Relaxed structures: GaAs0.625Sb0.375/In0.75Al0.25As on In0.375Al0.625As(001)

Each layer is strained to the substrate's lattice, and an alloy is one quasirandom cell.

Bulk In0.75Al0.25As, strained in its (001) plane (4 Al, 16 As and 12 In atoms), relaxed in r2SCAN+rVV10:
32
Lattice="8.235 0 0 0 8.235 0 0 0 12.2799" pbc="T T T"
In 4.132 0.023 0.737
In 8.22 0.026 0.735
Al 4.133 4.096 0.743
In 8.222 4.095 0.738
As 2.17 4.104 2.21
As 6.066 4.115 2.233
As 2.068 0.008 2.305
As 6.167 0.001 2.328
In 2.122 2.081 3.863
In 6.115 2.082 3.865
In 2.124 6.151 3.865
In 6.118 6.151 3.867
As 0 2.069 5.347
As 8.229 6.166 5.37
As 4.119 2.06 5.557
As 4.134 6.174 5.579
Al 4.136 0.014 6.941
In 8.21 0.015 6.938
Al 4.137 4.103 6.938
In 8.21 4.104 6.938
As 2.163 0 8.376
As 6.072 4.018 8.447
As 2.156 4.117 8.353
As 6.063 0.099 8.469
In 6.125 6.163 9.947
In 2.106 2.073 9.954
Al 6.124 2.075 9.95
In 2.113 6.162 9.95
As 8.135 2.06 11.366
As 4.218 2.16 11.506
As 0.003 6.179 11.46
As 4.119 6.076 11.602

A superlattice of the two layers (5 Al, 41 As, 24 Ga, 19 In and 7 Sb atoms), relaxed in r2SCAN:
96
Lattice="8.235 0 0 0 8.235 0 0 0 35.8811" pbc="T T T"
Ga 0.005 0.015 0.773
Ga 4.114 8.227 0.835
Ga 0.005 4.095 0.85
Ga 4.114 4.122 0.885
As 2.037 0.008 2.187
As 6.199 0.006 2.179
As 6.194 4.106 2.249
As 2.043 4.104 2.258
Ga 2.051 2.027 3.628
Ga 6.185 2.027 3.621
Ga 1.979 6.202 3.576
Ga 6.257 6.202 3.571
As 4.119 2.007 5.016
As 8.234 2.024 5.016
As -0.001 6.218 5.021
Sb 4.119 6.206 5.074
Ga -0.001 4.118 6.322
Ga 4.119 3.985 6.439
Ga -0.001 0.011 6.487
Ga 4.118 0.111 6.597
As 2.025 0.049 7.945
As 6.211 0.049 7.946
Sb 2.02 4.086 7.953
Sb 6.215 4.086 7.955
Ga 2.056 6.289 9.371
Ga 6.179 6.289 9.372
Ga 1.947 1.962 9.49
Ga 6.289 1.962 9.49
As 0 2.004 10.98
Sb 4.118 2.019 10.964
Sb 0 6.221 10.964
Sb 4.118 6.224 10.962
Ga 0 4.012 12.4
Ga 0 0.099 12.519
Ga 4.118 4.116 12.505
Ga 4.118 0.009 12.599
As 2.023 4.09 13.84
As 6.213 4.089 13.843
As 2.039 0.04 13.933
As 6.196 0.04 13.937
Ga 1.962 6.156 15.215
Ga 6.274 6.156 15.219
Ga 2.066 2.095 15.325
Ga 6.17 2.095 15.332
As 0.005 2.073 16.683
As 4.114 2.167 16.735
Sb 4.116 6.078 16.692
As 0.003 6.165 16.668
In 0.007 0 18.273
In 4.112 0.076 18.293
Al 4.113 4.029 18.329
In 0.006 4.118 18.299
As 2.164 4.109 19.805
As 6.072 4.099 19.783
As 6.173 0.006 19.861
As 2.065 8.229 19.883
In 2.107 2.071 21.441
In 6.131 2.072 21.43
In 6.111 6.153 21.41
In 2.131 6.152 21.459
As 8.231 2.067 22.939
As 8.215 6.163 22.938
As 4.124 2.055 23.119
As 4.148 6.171 23.156
Al 4.137 0.015 24.515
In 8.205 0.006 24.521
Al 4.139 4.096 24.51
In 8.205 4.109 24.524
As 2.161 4.117 25.932
As 6.064 4.016 26.032
As 2.167 8.232 25.953
As 6.056 0.097 26.051
In 2.114 2.07 27.537
Al 6.117 2.071 27.533
In 2.123 6.162 27.537
In 6.117 6.163 27.533
As 8.133 2.056 28.934
As 0.002 6.18 29.034
As 4.221 2.154 29.108
As 4.121 6.08 29.206
In 4.136 0.022 30.64
In 8.214 0.029 30.59
Al 4.136 4.095 30.625
In 8.215 4.09 30.582
As 2.149 4.093 32.064
As 6.084 4.114 32.107
As 2.044 0.014 32.181
As 6.19 8.232 32.225
In 2.085 2.09 33.741
In 2.068 6.138 33.714
In 6.152 2.09 33.755
In 6.171 6.138 33.763
As 0.005 2.087 35.315
As 0.015 6.142 35.343
As 4.114 2.072 35.384
As 4.106 6.159 35.362
